Relaxed crystal structures

FeSbO3 (P4mm), relaxed in PBE+U:
{"group": "P4mm", "cell": {"a": 3.694, "c": 4.899}, "sites": [["Sb", "1a", 0, 0, 0], ["Fe", "1b", 0.5, 0.5, 0.5782], ["O", "1b", 0.5, 0.5, 0.2079], ["O", "2c", 0.5, 0, 0.7452]]}

KBiFe2O5 (P4/mmm), relaxed in r2SCAN+U:
{"group": "P4/mmm", "cell": {"a": 3.883, "c": 7.77}, "sites": [["K", "1a", 0, 0, 0], ["Bi", "1b", 0, 0, 0.5], ["Fe", "2h", 0.5, 0.5, 0.2381], ["O", "1c", 0.5, 0.5, 0], ["O", "4i", 0, 0.5, 0.3056]]}

RbBiFe2O5 (P4/mmm), relaxed in r2SCAN+U:
{"group": "P4/mmm", "cell": {"a": 3.918, "c": 7.774}, "sites": [["Rb", "1a", 0, 0, 0], ["Bi", "1b", 0, 0, 0.5], ["Fe", "2h", 0.5, 0.5, 0.2392], ["O", "1c", 0.5, 0.5, 0], ["O", "4i", 0, 0.5, 0.3069]]}

TlBiFe2O5 (P4/mmm), relaxed in r2SCAN+U:
{"group": "P4/mmm", "cell": {"a": 3.905, "c": 7.849}, "sites": [["Tl", "1a", 0, 0, 0], ["Bi", "1b", 0, 0, 0.5], ["Fe", "2h", 0.5, 0.5, 0.2389], ["O", "1c", 0.5, 0.5, 0], ["O", "4i", 0, 0.5, 0.3091]]}

NaBiFe2O5 (P4/mmm), relaxed in r2SCAN+U:
{"group": "P4/mmm", "cell": {"a": 3.836, "c": 7.807}, "sites": [["Na", "1a", 0, 0, 0], ["Bi", "1b", 0, 0, 0.5], ["Fe", "2h", 0.5, 0.5, 0.2365], ["O", "1c", 0.5, 0.5, 0], ["O", "4i", 0, 0.5, 0.3052]]}
